Relaxed structures: I4/mcm W5Si3(101) on P-3m1 CaMg2Sb2(0001)

3 cells of W5Si3(101) on 8 of CaMg2Sb2(0001), with [010] along [11-20]; the film is strained by −0.4% and −3.0% in the plane and +1.7% along its normal. The learned potential PET-MAD placed the film on the substrate, for up to three pairs of terminations. DFT then relaxed up to 6 Å on each side of the interface, with the rest of the substrate held and the rest of the film rigid, and the same atoms of each slab alone.

The interface (24 Ca, 48 Mg, 48 Sb, 54 Si and 90 W atoms), relaxed in r2SCAN+rVV10:
264
Lattice="-9.3036 0 0 4.6518 -16.1143 0 0 0 48" pbc="T T F"
Mg -2.329 -14.767 6.98
Mg 2.323 -14.767 6.98
Mg -4.655 -10.738 6.98
Mg -0.003 -10.738 6.98
Mg -6.981 -6.71 6.98
Mg -2.329 -6.71 6.98
Mg -4.655 -2.681 6.98
Mg -0.003 -2.681 6.98
Sb -4.653 -13.425 7.575
Sb -0.001 -13.425 7.575
Sb -2.327 -9.397 7.575
Sb 2.325 -9.397 7.575
Sb -4.653 -5.368 7.575
Sb -0.001 -5.368 7.575
Sb -6.979 -1.34 7.575
Sb -2.327 -1.34 7.575
Ca -4.648 -16.112 9.531
Ca 0.004 -16.112 9.531
Ca -2.322 -12.084 9.531
Ca 2.33 -12.084 9.531
Ca -4.648 -8.055 9.531
Ca 0.004 -8.055 9.531
Ca -6.974 -4.027 9.531
Ca -2.322 -4.027 9.531
Sb -2.326 -14.771 11.358
Sb 2.326 -14.771 11.358
Sb -4.652 -10.743 11.358
Sb 0 -10.743 11.358
Sb -6.978 -6.714 11.358
Sb -2.326 -6.714 11.358
Sb -4.652 -2.686 11.358
Sb 0 -2.686 11.358
Mg -4.652 -13.429 12.285
Mg 0 -13.429 12.285
Mg -2.326 -9.4 12.285
Mg 2.326 -9.4 12.285
Mg -4.652 -5.371 12.285
Mg 0 -5.371 12.285
Mg -6.978 -1.343 12.285
Mg -2.326 -1.343 12.285
Mg -2.326 -14.771 14.263
Mg 2.326 -14.771 14.263
Mg -4.652 -10.743 14.263
Mg 0 -10.743 14.263
Mg -6.978 -6.714 14.263
Mg -2.326 -6.714 14.263
Mg -4.652 -2.686 14.263
Mg 0 -2.686 14.263
Sb -4.652 -13.429 15.191
Sb 0 -13.429 15.191
Sb -2.326 -9.4 15.191
Sb 2.326 -9.4 15.191
Sb -4.652 -5.371 15.191
Sb 0 -5.371 15.191
Sb -6.978 -1.343 15.191
Sb -2.326 -1.343 15.191
Ca -2.326 -12.086 17.043
Ca 2.326 -12.086 17.043
Ca -4.652 -8.057 17.043
Ca 0 -8.057 17.043
Ca -6.978 -4.029 17.043
Ca -2.326 -4.029 17.043
Ca -4.652 0 17.043
Ca 0 0 17.043
Sb -2.326 -14.771 18.896
Sb 2.326 -14.771 18.896
Sb -4.652 -10.743 18.896
Sb 0 -10.743 18.896
Sb -6.978 -6.714 18.896
Sb -2.326 -6.714 18.896
Sb -4.652 -2.686 18.896
Sb 0 -2.686 18.896
Mg -4.652 -13.429 19.823
Mg 0 -13.429 19.823
Mg -2.326 -9.4 19.823
Mg 2.326 -9.4 19.823
Mg -4.652 -5.371 19.823
Mg 0 -5.371 19.823
Mg -6.978 -1.343 19.823
Mg -2.326 -1.343 19.823
Mg -2.326 -14.771 21.801
Mg 2.326 -14.771 21.801
Mg -4.652 -10.743 21.801
Mg 0 -10.743 21.801
Mg -6.978 -6.714 21.801
Mg -2.326 -6.714 21.801
Mg -4.652 -2.686 21.801
Mg 0 -2.686 21.801
Sb 0.036 -5.365 22.647
Sb -2.31 -9.452 22.709
Sb -4.638 -5.365 22.687
Sb -6.994 -1.31 22.709
Sb -2.387 -1.301 22.707
Sb -4.681 -13.411 22.81
Sb -0.032 -13.438 22.804
Sb 2.361 -9.455 22.757
Ca 0.123 -8.103 24.431
Ca -6.91 -3.937 24.435
Ca -2.238 -3.906 24.383
Ca -4.571 -8.143 24.5
Ca -0.213 -0.045 24.593
Ca 2.158 -12.172 24.73
Ca -2.356 -12.051 24.729
Ca -4.837 -0.065 24.724
Sb -2.153 -6.624 25.675
Sb -6.801 -6.494 26.096
Sb 0.143 -2.728 26.145
Sb -2.742 -15.007 26.491
Sb 1.863 -14.859 26.72
Sb 0.038 -10.586 26.7
Sb -4.73 -2.826 26.843
Mg -4.283 -5.617 26.959
Mg 0.068 -5.36 27.027
Sb -4.174 -10.553 27.069
Mg -5.014 -13.564 27.23
Mg -0.623 -13.49 27.43
Mg 2.453 -8.775 27.492
Mg -1.675 -8.371 27.645
Mg -2.115 -2.674 27.648
Mg -7.124 -1.525 27.763
W -1.871 -11.014 28.919
W -6.704 -5.726 28.938
W -1.985 -0.167 29.032
Si -1.54 -4.998 29.344
W -4.352 -1.402 29.337
Si -1.399 -15.656 29.36
Si -4.463 -6.864 29.38
Si 0.081 -1.477 29.425
W -3.836 -15.124 29.477
W -4.347 -12.046 29.531
Si -6.181 -10.363 29.506
W 0.699 -9.741 29.464
W 0.239 -6.818 29.487
W -3.934 -4.338 29.482
Si 0.243 -12.207 29.56
W 0.866 -14.62 29.776
W -3.883 -9.248 29.783
W 0.752 -3.906 29.811
Si 3.306 -14.008 29.852
Si -6.128 -3.426 29.921
Si -1.47 -8.841 30.15
W -1.94 -13.337 30.343
W -6.587 -7.98 30.378
W -1.945 -2.639 30.445
W -7.103 -1.366 30.944
W -2.476 -6.714 31.032
W 2.23 -12.111 31.097
Si 1.674 -5.871 31.433
Si -2.97 -0.532 31.421
Si -2.93 -11.251 31.479
W -0.538 -10.841 31.742
W -5.222 -5.471 31.667
W -4.537 -2.486 31.704
W -0.565 -0.088 31.685
W -4.492 -13.26 31.758
Si 0.123 -13.279 31.811
Si -4.529 -7.891 31.806
W 0.151 -7.865 31.775
Si 0.13 -2.505 31.803
W -0.564 -15.743 31.928
W -0.6 -4.99 31.943
W -5.204 -10.361 31.994
Si -2.96 -15.252 32.075
Si 1.696 -9.854 32.117
Si -2.989 -4.495 32.125
W 2.223 -14.495 32.594
W -2.432 -9.093 32.63
W -7.079 -3.718 32.583
W -1.958 -13.194 33.25
W -6.594 -7.8 33.264
W -1.96 -2.44 33.27
Si 3.224 -12.384 33.616
Si -1.437 -6.994 33.608
Si -6.093 -1.622 33.587
W 0.827 -11.927 33.934
W -3.83 -6.546 33.91
W -8.484 -1.181 33.902
W -4.508 -14.381 34.007
Si 0.137 -14.384 34.026
Si -4.517 -8.995 34.042
W 0.144 -8.994 34.026
W -4.524 -3.622 33.992
Si 0.139 -3.632 34.023
W 0.826 -6.089 34.14
W -3.821 -11.473 34.159
W -3.829 -0.736 34.153
Si -1.427 -10.98 34.408
Si -6.079 -5.609 34.408
Si -1.427 -0.237 34.408
W -1.948 -15.579 34.804
W 2.704 -10.207 34.804
W -1.948 -4.836 34.804
W 2.219 -14.274 35.483
W -2.433 -8.903 35.483
W -7.085 -3.531 35.483
Si -2.951 -13.499 35.879
Si 1.7 -8.127 35.879
Si -2.951 -2.756 35.879
W -0.554 -13.036 36.134
W -5.205 -7.664 36.134
W -0.554 -2.293 36.134
Si 0.137 -15.495 36.23
Si -4.514 -10.123 36.23
Si 0.138 -4.752 36.23
W -4.513 -15.497 36.275
W 0.139 -10.125 36.275
W -4.513 -4.754 36.275
W -5.217 -12.573 36.351
W -0.566 -7.202 36.351
W -5.217 -1.83 36.351
Si 1.697 -12.118 36.668
Si -2.955 -6.746 36.668
Si -7.606 -1.375 36.668
W -2.417 -11.312 37.042
W -7.069 -5.941 37.042
W -2.417 -0.57 37.042
W -1.957 -15.396 37.636
W 2.695 -10.024 37.636
W -1.956 -4.653 37.636
Si 3.221 -14.614 38.109
Si -1.431 -9.243 38.109
Si -6.082 -3.872 38.109
W 0.832 -14.146 38.286
W -3.819 -8.775 38.286
W 0.832 -3.403 38.286
Si -4.539 -11.257 38.414
Si 0.113 -5.885 38.414
Si -4.539 -0.514 38.414
W -3.84 -13.665 38.586
W 0.182 -11.216 38.574
W 0.812 -8.293 38.586
W -4.47 -5.844 38.574
W -3.84 -2.922 38.586
W -9.121 -0.473 38.574
Si -1.448 -13.187 38.708
Si -6.1 -7.816 38.708
Si -1.448 -2.444 38.708
W 2.678 -12.416 39.279
W -1.974 -7.044 39.279
W -6.626 -1.673 39.279
W -2.523 -11.146 39.92
W -7.175 -5.774 39.92
W -2.523 -0.403 39.92
W -0.634 -15.235 40.315
W -5.286 -9.864 40.315
W -0.634 -4.492 40.315
W 4.227 -14.769 40.613
W -0.424 -9.397 40.613
W -5.076 -4.026 40.613
W -0.108 -12.473 40.741
W -4.76 -7.101 40.741
W -0.108 -1.73 40.741
Si -2.955 -16.095 40.933
Si 1.702 -14.221 40.897
Si 1.696 -10.723 40.933
Si -2.95 -8.85 40.897
Si -2.955 -5.352 40.933
Si -7.602 -3.479 40.897
Si -4.672 -12.265 40.975
Si -0.02 -6.894 40.975
Si -4.672 -1.522 40.975
W -2.551 -13.584 41.078
W 2.101 -8.212 41.078
W -2.551 -2.841 41.078

The strained slab of I4/mcm W5Si3(101) alone (54 Si and 90 W atoms), relaxed in r2SCAN+rVV10:
144
Lattice="-9.3036 0 0 4.6518 -16.1143 0 0 0 25.6" pbc="T T F"
Si 3.19 -13.839 6.935
Si 0.231 -12.248 6.941
W -1.896 -10.959 6.854
Si -1.462 -8.468 6.936
Si -4.421 -6.876 6.94
W -6.548 -5.588 6.853
Si -6.114 -3.096 6.936
Si 0.231 -1.505 6.941
W -1.896 -0.216 6.854
Si -1.477 -15.683 6.979
Si -6.129 -10.312 6.979
Si -1.477 -4.94 6.979
W -4.341 -12.061 7.108
W 0.311 -6.689 7.108
W -4.341 -1.318 7.108
W -3.975 -15.115 7.323
W 0.677 -9.744 7.323
W -3.975 -4.372 7.323
W 0.835 -14.624 7.562
W -3.816 -9.253 7.562
W 0.835 -3.882 7.562
W -1.902 -13.383 7.992
W -6.554 -8.011 7.992
W -1.902 -2.64 7.992
W 2.208 -12.147 8.683
W -2.443 -6.775 8.682
W -7.095 -1.404 8.682
Si -2.988 -11.308 9.142
Si 1.664 -5.936 9.142
Si -2.988 -0.565 9.142
W -4.603 -13.286 9.32
W 0.049 -7.915 9.32
W -4.603 -2.543 9.32
W -0.589 -10.865 9.369
W -5.241 -5.494 9.369
W -0.589 -0.122 9.369
Si 0.128 -13.264 9.488
Si -4.524 -7.892 9.487
Si 0.128 -2.521 9.487
W -0.597 -15.739 9.619
W -5.249 -10.367 9.619
W -0.597 -4.996 9.619
Si -2.987 -15.252 9.774
Si 1.664 -9.88 9.774
Si -2.987 -4.509 9.775
W 2.232 -14.503 10.296
W -2.419 -9.131 10.296
W -7.071 -3.76 10.296
W -1.978 -13.203 10.895
W -6.63 -7.832 10.895
W -1.978 -2.461 10.895
Si 3.211 -12.385 11.251
Si -1.44 -7.014 11.251
Si -6.092 -1.642 11.251
W -4.521 -14.38 11.648
W 0.828 -11.934 11.583
W 0.131 -9.009 11.648
W -3.824 -6.562 11.583
W -4.52 -3.638 11.648
W -8.476 -1.191 11.583
Si 0.127 -14.391 11.684
Si -4.525 -9.02 11.684
Si 0.127 -3.648 11.684
W -3.838 -11.502 11.799
W 0.814 -6.13 11.799
W -3.838 -0.759 11.799
Si -1.437 -10.995 12.06
Si -6.089 -5.624 12.06
Si -1.437 -0.253 12.06
W -1.958 -15.594 12.457
W 2.694 -10.222 12.457
W -1.958 -4.851 12.457
W 2.209 -14.289 13.136
W -2.443 -8.918 13.136
W -7.095 -3.546 13.136
Si -2.961 -13.514 13.532
Si 1.69 -8.143 13.532
Si -2.961 -2.771 13.532
W -0.564 -13.051 13.787
W -5.215 -7.679 13.787
W -0.564 -2.308 13.787
W -4.523 -15.512 13.927
Si 0.128 -15.51 13.883
Si -4.524 -10.138 13.883
W 0.129 -10.14 13.927
W -4.523 -4.769 13.927
Si 0.128 -4.767 13.883
W -5.227 -12.588 14.004
W -0.575 -7.217 14.004
W -5.227 -1.845 14.004
Si 1.687 -12.133 14.321
Si -2.964 -6.761 14.321
Si -7.616 -1.39 14.321
W -2.427 -11.327 14.695
W -7.079 -5.956 14.695
W -2.427 -0.585 14.695
W -1.966 -15.411 15.289
W 2.685 -10.039 15.289
W -1.966 -4.668 15.289
Si 3.211 -14.629 15.762
Si -1.441 -9.258 15.762
Si -6.092 -3.886 15.762
W 0.822 -14.161 15.939
W -3.829 -8.79 15.939
W 0.822 -3.418 15.939
Si -4.549 -11.272 16.067
Si 0.103 -5.9 16.067
Si -4.549 -0.529 16.067
W -3.85 -13.68 16.238
W 0.172 -11.23 16.226
W 0.802 -8.308 16.238
W -4.48 -5.859 16.226
W -3.85 -2.937 16.238
W -9.131 -0.488 16.226
Si -1.458 -13.202 16.361
Si -6.109 -7.831 16.361
Si -1.458 -2.459 16.361
W 2.668 -12.431 16.932
W -1.984 -7.059 16.932
W -6.636 -1.688 16.932
W -2.533 -11.161 17.573
W -7.185 -5.789 17.573
W -2.533 -0.418 17.573
W -0.644 -15.25 17.968
W -5.296 -9.879 17.968
W -0.644 -4.507 17.968
W 4.217 -14.784 18.266
W -0.434 -9.412 18.266
W -5.086 -4.041 18.266
W -0.118 -12.488 18.394
W -4.77 -7.116 18.394
W -0.118 -1.745 18.394
Si -2.965 -16.11 18.586
Si 1.692 -14.236 18.55
Si -4.682 -12.28 18.628
Si 1.686 -10.738 18.586
Si -2.96 -8.865 18.55
Si -0.03 -6.909 18.628
Si -2.965 -5.367 18.586
Si -7.612 -3.494 18.55
Si -4.682 -1.537 18.628
W -2.561 -13.599 18.731
W 2.091 -8.227 18.731
W -2.561 -2.856 18.731

The interface (24 Ca, 48 Mg, 48 Sb, 54 Si and 90 W atoms), relaxed in r2SCAN+rVV10:
264
Lattice="-9.3036 0 0 4.6518 -16.1143 0 0 0 48" pbc="T T F"
Mg -2.329 -14.767 6.83
Mg 2.323 -14.767 6.83
Mg -4.655 -10.738 6.83
Mg -0.003 -10.738 6.83
Mg -6.981 -6.71 6.83
Mg -2.329 -6.71 6.83
Mg -4.655 -2.681 6.83
Mg -0.003 -2.681 6.83
Sb -4.653 -13.425 7.424
Sb -0.001 -13.425 7.424
Sb -2.327 -9.397 7.424
Sb 2.325 -9.397 7.424
Sb -4.653 -5.368 7.424
Sb -0.001 -5.368 7.424
Sb -6.979 -1.34 7.424
Sb -2.327 -1.34 7.424
Ca -4.648 -16.112 9.381
Ca 0.004 -16.112 9.381
Ca -2.322 -12.084 9.381
Ca 2.33 -12.084 9.381
Ca -4.648 -8.055 9.381
Ca 0.004 -8.055 9.381
Ca -6.974 -4.027 9.381
Ca -2.322 -4.027 9.381
Sb -2.326 -14.771 11.207
Sb 2.326 -14.771 11.207
Sb -4.652 -10.743 11.207
Sb 0 -10.743 11.207
Sb -6.978 -6.714 11.207
Sb -2.326 -6.714 11.207
Sb -4.652 -2.686 11.207
Sb 0 -2.686 11.207
Mg -4.652 -13.429 12.135
Mg 0 -13.429 12.135
Mg -2.326 -9.4 12.135
Mg 2.326 -9.4 12.135
Mg -4.652 -5.371 12.135
Mg 0 -5.371 12.135
Mg -6.978 -1.343 12.135
Mg -2.326 -1.343 12.135
Mg -2.326 -14.771 14.113
Mg 2.326 -14.771 14.113
Mg -4.652 -10.743 14.113
Mg 0 -10.743 14.113
Mg -6.978 -6.714 14.113
Mg -2.326 -6.714 14.113
Mg -4.652 -2.686 14.113
Mg 0 -2.686 14.113
Sb -4.652 -13.429 15.04
Sb 0 -13.429 15.04
Sb -2.326 -9.4 15.04
Sb 2.326 -9.4 15.04
Sb -4.652 -5.371 15.04
Sb 0 -5.371 15.04
Sb -6.978 -1.343 15.04
Sb -2.326 -1.343 15.04
Ca -2.326 -12.086 16.893
Ca 2.326 -12.086 16.893
Ca -4.652 -8.057 16.893
Ca 0 -8.057 16.893
Ca -6.978 -4.029 16.893
Ca -2.326 -4.029 16.893
Ca -4.652 0 16.893
Ca 0 0 16.893
Sb -2.326 -14.771 18.745
Sb 2.326 -14.771 18.745
Sb -4.652 -10.743 18.745
Sb 0 -10.743 18.745
Sb -6.978 -6.714 18.745
Sb -2.326 -6.714 18.745
Sb -4.652 -2.686 18.745
Sb 0 -2.686 18.745
Mg -4.652 -13.429 19.673
Mg 0 -13.429 19.673
Mg -2.326 -9.4 19.673
Mg 2.326 -9.4 19.673
Mg -4.652 -5.371 19.673
Mg 0 -5.371 19.673
Mg -6.978 -1.343 19.673
Mg -2.326 -1.343 19.673
Mg -2.326 -14.771 21.651
Mg 2.326 -14.771 21.651
Mg -4.652 -10.743 21.651
Mg 0 -10.743 21.651
Mg -6.978 -6.714 21.651
Mg -2.326 -6.714 21.651
Mg -4.652 -2.686 21.651
Mg 0 -2.686 21.651
Sb -2.313 -9.43 22.541
Sb -4.681 -13.448 22.555
Sb -0.001 -13.442 22.595
Sb 2.353 -9.412 22.556
Sb -4.652 -5.323 22.58
Sb 0.027 -5.341 22.565
Sb -2.357 -1.353 22.634
Sb -6.989 -1.325 22.613
Ca 0.067 -8.079 24.169
Ca -2.361 -12.227 24.312
Ca -4.619 -7.944 24.312
Ca -0.073 -0.003 24.445
Ca 2.264 -12.091 24.454
Ca -2.272 -4.02 24.527
Ca -6.956 -3.906 24.481
Ca -4.813 -0.005 24.634
Sb -2.143 -6.769 25.838
Sb -4.559 -10.756 25.877
Sb 2.144 -14.808 26.231
Sb -2.65 -14.704 26.383
Sb -6.719 -6.202 26.501
Sb 0.1 -3.153 26.618
Sb 0.446 -10.448 26.696
Mg -2.212 -9.413 26.735
Sb -4.614 -2.295 27.088
Mg -0.243 -13.266 27.183
Mg -6.284 -8.947 27.196
Mg -5.023 -13.217 27.286
Mg 0.096 -7.554 27.354
Mg -1.894 -1.456 27.371
Mg -7.465 -1.175 27.693
Mg -4.084 -6.492 27.754
W 0.817 -15.887 28.578
W -4.033 -10.429 28.613
W 0.86 -5.154 28.588
W -3.372 -14.735 29.239
W -3.471 -3.964 29.192
W 1.179 -9.435 29.325
Si 1.861 -13.841 29.52
Si -2.738 -8.533 29.5
Si -1.404 -5.293 29.548
Si -2.747 -12.351 29.576
W -1.192 -10.467 29.595
W -5.921 -5.146 29.553
W 3.375 -15.777 29.68
Si -6.109 -10.746 29.694
Si -7.47 -3.22 29.683
W -0.631 -2.861 29.675
Si -1.332 -15.96 29.752
W -0.611 -13.571 29.927
W -5.217 -8.306 29.857
W -5.19 -2.24 29.936
Si 1.915 -7.114 29.971
Si -2.782 -1.691 30.03
W -5.114 -13.023 30.118
W -0.478 -7.595 30.103
W -3.412 -6.404 30.628
W -8.068 -1.003 30.594
W 1.209 -11.778 30.724
W 0.782 -15.835 31.34
W -3.857 -10.54 31.308
W 0.766 -5.1 31.294
Si -4.42 -4.285 31.592
Si -4.421 -15.038 31.691
Si 0.196 -9.687 31.736
W -1.41 -11.657 31.915
W -1.997 -3.84 31.869
W -1.323 -0.903 31.944
W -2.029 -14.604 31.982
W 2.624 -9.239 31.968
W -5.983 -6.258 31.951
Si -1.342 -6.273 32.029
Si -5.984 -0.925 32.023
Si 3.327 -11.665 32.061
W 2.612 -14.13 32.208
W -2.048 -8.752 32.187
W -6.664 -3.374 32.161
Si 0.214 -13.632 32.448
Si -4.431 -8.272 32.399
Si 0.231 -2.876 32.362
W 0.753 -7.498 32.835
W -3.895 -2.14 32.791
W -3.892 -12.891 32.883
W 1.221 -11.567 33.533
W -3.428 -6.2 33.505
W -8.075 -0.836 33.502
Si -2.887 -10.777 33.867
Si -7.539 -5.401 33.85
Si -2.882 -0.051 33.876
W -0.645 -4.947 34.127
W -0.631 -15.7 34.153
W -5.285 -10.32 34.15
W -1.33 -12.761 34.259
Si 3.322 -12.761 34.259
W -5.982 -7.389 34.259
Si -1.33 -7.39 34.259
Si -5.982 -2.018 34.259
W -1.33 -2.018 34.259
W 4.012 -15.212 34.385
W -0.64 -9.841 34.385
W -5.292 -4.469 34.385
Si -2.893 -14.746 34.637
Si 1.759 -9.375 34.637
Si -2.893 -4.004 34.637
W 1.239 -13.973 35.033
W -3.413 -8.602 35.033
W -8.065 -3.231 35.033
W -3.898 -12.669 35.712
W 0.753 -7.298 35.712
W -3.898 -1.926 35.712
Si 0.235 -11.894 36.109
Si -4.417 -6.522 36.109
Si 0.235 -1.151 36.109
W 2.633 -11.425 36.377
W -2.019 -6.054 36.377
W -6.671 -0.682 36.377
W -1.331 -13.879 36.477
Si 3.317 -13.882 36.471
W -5.983 -8.508 36.477
Si -1.334 -8.51 36.471
Si -5.986 -3.139 36.471
W -1.331 -3.136 36.477
W -2.02 -10.964 36.602
W -6.672 -5.592 36.602
W -2.02 -0.221 36.602
Si 0.25 -15.855 36.841
Si -4.401 -10.483 36.841
Si 0.251 -5.112 36.841
W -3.89 -15.067 37.27
W 0.762 -9.695 37.27
W -3.89 -4.324 37.27
W 1.242 -13.775 37.932
W -3.41 -8.404 37.932
W -8.062 -3.033 37.932
Si -2.889 -12.985 38.324
Si 1.763 -7.614 38.324
Si -2.889 -2.242 38.324
W -5.267 -12.544 38.528
W -0.616 -7.172 38.528
W -5.267 -1.801 38.528
W -1.27 -15.008 38.703
Si 3.306 -15.039 38.676
Si -1.346 -9.668 38.676
W -5.922 -9.637 38.703
Si -5.997 -4.296 38.676
W -1.27 -4.266 38.703
W -0.64 -12.072 38.8
W -5.291 -6.7 38.8
W -0.64 -1.329 38.8
Si 1.744 -11.569 39.073
Si -2.908 -6.197 39.073
Si -7.56 -0.826 39.073
W -3.42 -10.809 39.571
W 1.232 -5.437 39.571
W -3.42 -0.066 39.571
W -3.919 -14.802 40.069
W 0.733 -9.431 40.069
W -3.919 -4.059 40.069
Si 0.283 -14.063 40.641
W 2.733 -13.568 40.551
Si -4.369 -8.692 40.641
W -1.919 -8.197 40.551
Si 0.283 -3.321 40.641
W -6.571 -2.825 40.551
W -2.007 -13.132 40.812
W -6.659 -7.761 40.812
W -2.007 -2.389 40.812
W -6.049 -10.748 40.889
W -1.398 -5.376 40.889
W -6.049 -0.005 40.889
Si 3.392 -16.087 41.057
Si -1.26 -10.716 41.057
Si -5.912 -5.344 41.057
Si -4.381 -12.569 41.268
Si 0.27 -7.198 41.268
Si -4.381 -1.826 41.268

The strained slab of I4/mcm W5Si3(101) alone (54 Si and 90 W atoms), relaxed in r2SCAN+rVV10:
144
Lattice="-9.3036 0 0 4.6518 -16.1143 0 0 0 25.6" pbc="T T F"
W 0.821 -15.766 6.503
W -3.831 -10.395 6.503
W 0.821 -5.023 6.503
Si 1.956 -13.652 7.008
Si -2.695 -8.28 7.008
Si -7.347 -2.909 7.009
W -3.409 -14.721 7.13
W 1.243 -9.35 7.13
W -3.408 -3.978 7.131
Si -1.414 -16.066 7.267
Si -2.647 -12.371 7.301
Si -6.066 -10.694 7.267
Si 2.005 -6.999 7.301
Si -1.415 -5.324 7.265
Si -2.647 -1.628 7.302
W 3.413 -15.642 7.495
W -1.239 -10.271 7.495
W -5.891 -4.899 7.495
W -0.553 -13.613 7.647
W -5.205 -8.242 7.647
W -0.553 -2.871 7.647
W -5.074 -12.923 7.866
W -0.422 -7.551 7.867
W -5.074 -2.18 7.867
W 1.251 -11.722 8.441
W -3.401 -6.351 8.441
W -8.053 -0.979 8.441
W 0.845 -15.871 9.013
W -3.807 -10.5 9.013
W 0.845 -5.129 9.013
Si -4.398 -15.017 9.508
Si 0.254 -9.646 9.508
Si -4.398 -4.274 9.508
W -1.986 -14.581 9.701
W -1.364 -11.638 9.698
W -6.637 -9.21 9.701
W -6.016 -6.266 9.698
W -1.986 -3.838 9.701
W -1.364 -0.895 9.698
Si -5.942 -11.63 9.809
Si -1.29 -6.258 9.809
Si -5.942 -0.887 9.809
W 2.654 -14.076 9.966
W -1.998 -8.704 9.965
W -6.649 -3.333 9.965
Si 0.253 -13.613 10.163
Si -4.398 -8.241 10.163
Si 0.253 -2.87 10.164
W -3.854 -12.852 10.649
W 0.798 -7.481 10.65
W -3.854 -2.11 10.65
W 1.241 -11.552 11.294
W -3.41 -6.181 11.294
W -8.062 -0.809 11.295
Si -2.859 -10.742 11.626
Si -7.511 -5.37 11.626
Si -2.859 0.001 11.626
W -0.612 -15.665 11.915
W -5.264 -10.294 11.915
W -0.612 -4.922 11.916
W -1.309 -12.738 12.033
Si 3.343 -12.738 12.034
W -5.961 -7.366 12.033
Si -1.309 -7.367 12.034
Si -5.96 -1.995 12.034
W -1.309 -1.995 12.033
W 4.033 -15.189 12.159
W -0.619 -9.817 12.159
W -5.271 -4.446 12.159
Si -2.872 -14.723 12.411
Si 1.78 -9.352 12.411
Si -2.872 -3.981 12.411
W 1.26 -13.95 12.807
W -3.392 -8.579 12.807
W -8.044 -3.208 12.807
W -3.877 -12.646 13.486
W 0.774 -7.274 13.486
W -3.877 -1.903 13.486
Si 0.256 -11.87 13.883
Si -4.396 -6.499 13.883
Si 0.256 -1.128 13.883
Si 3.338 -13.859 14.246
W 2.654 -11.402 14.151
Si -1.313 -8.487 14.246
W -1.998 -6.031 14.151
Si -5.965 -3.116 14.246
W -6.65 -0.659 14.151
W -1.31 -13.856 14.251
W -5.962 -8.484 14.251
W -1.31 -3.113 14.251
W -1.999 -10.941 14.376
W -6.651 -5.569 14.376
W -1.999 -0.198 14.376
Si 0.272 -15.832 14.615
Si -4.38 -10.46 14.615
Si 0.271 -5.089 14.615
W -3.869 -15.044 15.044
W 0.783 -9.672 15.044
W -3.869 -4.301 15.044
W 1.263 -13.752 15.706
W -3.389 -8.381 15.706
W -8.041 -3.01 15.706
Si -2.868 -12.962 16.099
Si 1.784 -7.59 16.099
Si -2.868 -2.219 16.099
W -5.246 -12.521 16.302
W -0.594 -7.149 16.302
W -5.246 -1.778 16.302
Si 3.327 -15.016 16.45
Si -1.325 -9.645 16.45
Si -5.976 -4.273 16.45
W -1.249 -14.985 16.478
W -5.901 -9.614 16.478
W -1.249 -4.242 16.478
W -0.619 -12.049 16.574
W -5.27 -6.677 16.574
W -0.619 -1.306 16.574
Si 1.765 -11.546 16.847
Si -2.887 -6.174 16.847
Si -7.539 -0.803 16.847
W -3.399 -10.786 17.345
W 1.253 -5.414 17.345
W -3.399 -0.043 17.345
W -3.898 -14.779 17.843
W 0.754 -9.408 17.843
W -3.898 -4.036 17.843
W 2.754 -13.545 18.325
W -1.898 -8.174 18.325
W -6.55 -2.802 18.325
Si 0.304 -14.04 18.415
Si -4.348 -8.669 18.415
Si 0.304 -3.297 18.415
W -1.986 -13.109 18.587
W -6.638 -7.737 18.587
W -1.986 -2.366 18.587
W -1.377 -16.096 18.663
W -6.028 -10.725 18.663
W -1.377 -5.353 18.663
Si 3.413 -16.064 18.831
Si -1.239 -10.693 18.831
Si -5.891 -5.321 18.831
Si -4.36 -12.546 19.042
Si 0.291 -7.175 19.042
Si -4.36 -1.803 19.042
